Relaxed surfaces of NaO2 (Pnma)

Miller indices refer to the conventional cell with roughly a = 10.9 Å, b = 3.4 Å, c = 4.4 Å. A slab's termination, or an adsorbate's site, needn't be the most stable one. Unless it was free, the lattice is the bulk crystal's, which may come from another functional.

A (011) slab (16 Na and 32 O atoms), relaxed in r2SCAN with the first 24 atoms held:
48
Lattice="5.466 0 0 0 11.1378 0 0 0 23.4919" pbc="T T F"
O 1.178 1.868 10.032
O 3.911 3.701 10.032
Na 3.49 1.397 10.345
Na 0.757 4.172 10.345
O 0.869 6.537 10.258
O 3.602 10.17 10.258
Na 3.232 6.966 10.525
Na 0.499 9.741 10.525
O 0.387 0.968 10.612
O 3.12 4.601 10.612
O 0.078 7.437 10.838
O 2.811 9.27 10.838
O 3.172 1.868 12.654
O 0.439 3.701 12.654
O 2.863 6.537 12.88
O 0.13 10.17 12.88
Na 0.018 1.397 12.967
Na 2.751 4.172 12.967
Na 5.226 6.966 13.147
Na 2.493 9.741 13.147
O 2.381 0.968 13.234
O 5.114 4.601 13.234
O 2.072 7.437 13.46
O 4.805 9.27 13.46
O 4.62 1.884 7.461
O 1.887 3.685 7.461
Na 1.407 1.393 7.725
Na 4.14 4.176 7.725
O 4.345 6.526 7.683
O 1.612 10.18 7.683
O 3.763 0.976 7.924
O 1.03 4.593 7.924
Na 1.176 6.963 7.958
Na 3.909 9.744 7.958
O 3.477 7.428 8.139
O 0.744 9.279 8.139
O 5.235 1.857 15.346
O 2.502 3.711 15.346
Na 2.071 1.395 15.535
Na 4.804 4.173 15.535
O 4.95 6.545 15.565
O 2.217 10.161 15.565
O 4.367 0.958 15.81
O 1.634 4.611 15.81
Na 1.841 6.96 15.772
Na 4.574 9.746 15.772
O 4.093 7.454 16.027
O 1.36 9.253 16.027

A (011) slab with H2O added as an adsorbate (2 H, 16 Na and 33 O atoms, net moment 4 μB), relaxed in r2SCAN with the first 26 atoms held:
51
Lattice="5.466 0 0 0 11.1378 0 0 0 23.4919" pbc="T T F"
O 4.62 1.884 6.211
O 1.887 3.685 6.211
O 4.345 6.526 6.433
O 1.612 10.18 6.433
Na 1.407 1.393 6.475
Na 4.14 4.176 6.475
O 3.763 0.976 6.674
O 1.03 4.593 6.674
Na 1.176 6.963 6.708
Na 3.909 9.744 6.708
O 3.477 7.428 6.889
O 0.744 9.279 6.889
O 1.178 1.868 8.782
O 3.911 3.701 8.782
O 0.869 6.537 9.008
O 3.602 10.17 9.008
Na 3.49 1.397 9.095
Na 0.757 4.172 9.095
Na 3.232 6.966 9.275
Na 0.499 9.741 9.275
O 0.387 0.968 9.362
O 3.12 4.601 9.362
O 0.078 7.437 9.588
O 2.811 9.27 9.588
O 3.172 1.868 11.404
O 0.439 3.701 11.404
O 2.903 6.514 11.625
O 0.141 10.171 11.623
Na 0.008 1.408 11.748
Na 2.763 4.148 11.717
O 2.36 0.951 11.929
Na 5.279 6.94 11.899
Na 2.518 9.739 11.91
O 5.143 4.579 12.058
O 2.13 7.418 12.226
O 4.836 9.244 12.192
O 2.577 3.759 14.061
Na 2.212 1.393 14.248
O 5.405 1.874 14.154
O 5.025 6.654 14.269
O 2.33 10.154 14.308
O 4.499 0.941 14.438
Na 4.919 4.179 14.46
Na 1.928 6.977 14.525
Na 4.674 9.728 14.516
O 1.774 4.592 14.724
O 1.466 9.249 14.758
O 4.207 7.436 14.976
H 3.042 4.797 16.12
H 4.076 5.88 16.344
O 3.929 4.937 16.497

A (011) slab (16 Na and 32 O atoms, net moment 2 μB), relaxed in r2SCAN with the first 26 atoms held:
48
Lattice="5.466 0 0 0 11.1378 0 0 0 23.4919" pbc="T T F"
O 4.62 1.884 6.211
O 1.887 3.685 6.211
O 4.345 6.526 6.433
O 1.612 10.18 6.433
Na 1.407 1.393 6.475
Na 4.14 4.176 6.475
O 3.763 0.976 6.674
O 1.03 4.593 6.674
Na 1.176 6.963 6.708
Na 3.909 9.744 6.708
O 3.477 7.428 6.889
O 0.744 9.279 6.889
O 1.178 1.868 8.782
O 3.911 3.701 8.782
O 0.869 6.537 9.008
O 3.602 10.17 9.008
Na 3.49 1.397 9.095
Na 0.757 4.172 9.095
Na 3.232 6.966 9.275
Na 0.499 9.741 9.275
O 0.387 0.968 9.362
O 3.12 4.601 9.362
O 0.078 7.437 9.588
O 2.811 9.27 9.588
O 3.172 1.868 11.404
O 0.439 3.701 11.404
O 0.162 10.185 11.629
Na 0.011 1.407 11.731
Na 2.746 4.167 11.731
O 2.923 6.531 11.655
O 2.363 0.951 11.934
O 5.102 4.62 11.94
Na 5.28 6.972 11.924
Na 2.53 9.739 11.921
O 2.129 7.434 12.231
O 4.848 9.271 12.205
O 5.389 1.89 14.147
O 2.653 3.718 14.142
Na 2.205 1.399 14.247
Na 4.935 4.206 14.261
O 5.085 6.577 14.343
O 2.351 10.162 14.334
O 4.5 0.963 14.502
O 1.768 4.634 14.533
Na 1.966 6.98 14.549
Na 4.696 9.754 14.523
O 4.216 7.466 14.82
O 1.478 9.273 14.802
